Relaxed crystal structures

TiCoRhGe (F-43m), relaxed in r2SCAN:
{"group": "F-43m", "cell": {"a": 5.991}, "sites": [["Ti", "4a", 0, 0, 0], ["Ge", "4b", 0.5, 0.5, 0.5], ["Co", "4c", 0.25, 0.25, 0.25], ["Rh", "4d", 0.75, 0.75, 0.75]]}

TiVCo4Ge2 (P4/mmm), relaxed in r2SCAN:
{"group": "P4/mmm", "cell": {"a": 4.069, "c": 5.791}, "sites": [["Ti", "1a", 0, 0, 0], ["V", "1d", 0.5, 0.5, 0.5], ["Ge", "1c", 0.5, 0.5, 0], ["Ge", "1b", 0, 0, 0.5], ["Co", "4i", 0, 0.5, 0.2537]]}
